Relaxed crystal structures

Ba2YTi3O8 (P4/mmm), relaxed in r2SCAN:
{"group": "P4/mmm", "cell": {"a": 3.96, "c": 11.434}, "sites": [["Ba", "2g", 0, 0, 0.3293], ["Y", "1a", 0, 0, 0], ["Ti", "1d", 0.5, 0.5, 0.5], ["Ti", "2h", 0.5, 0.5, 0.1464], ["O", "2e", 0, 0.5, 0.5], ["O", "2h", 0.5, 0.5, 0.3183], ["O", "4i", 0, 0.5, 0.1292]]}

BaLaCuO2(BO3) (P4bm), relaxed in r2SCAN:
{"group": "P4bm", "cell": {"a": 5.564, "c": 7.543}, "sites": [["Ba", "2a", 0, 0, 0], ["La", "2a", 0, 0, 0.4951], ["Cu", "2b", 0.5, 0, 0.2656], ["B", "2b", 0.5, 0, 0.7666], ["O", "2b", 0.5, 0, 0.9502], ["O", "4c", 0.1541, 0.6541, 0.6791], ["O", "4c", 0.2519, 0.7519, 0.284]]}

Tl2Ba2CuO6 (I4/mmm), relaxed in r2SCAN:
{"group": "I4/mmm", "cell": {"a": 3.865, "c": 23.577}, "sites": [["Tl", "4e", 0, 0, 0.2021], ["Ba", "4e", 0, 0, 0.4193], ["Cu", "2a", 0, 0, 0], ["O", "4c", 0, 0.5, 0], ["O", "4e", 0, 0, 0.1177], ["O", "4e", 0, 0, 0.2885]]}

BaSrTa2O6 (Fm-3m), relaxed in r2SCAN:
{"group": "Fm-3m", "cell": {"a": 8.125}, "sites": [["Ba", "4a", 0, 0, 0], ["Sr", "4b", 0.5, 0.5, 0.5], ["Ta", "8c", 0.25, 0.25, 0.25], ["O", "24d", 0, 0.25, 0.25]]}
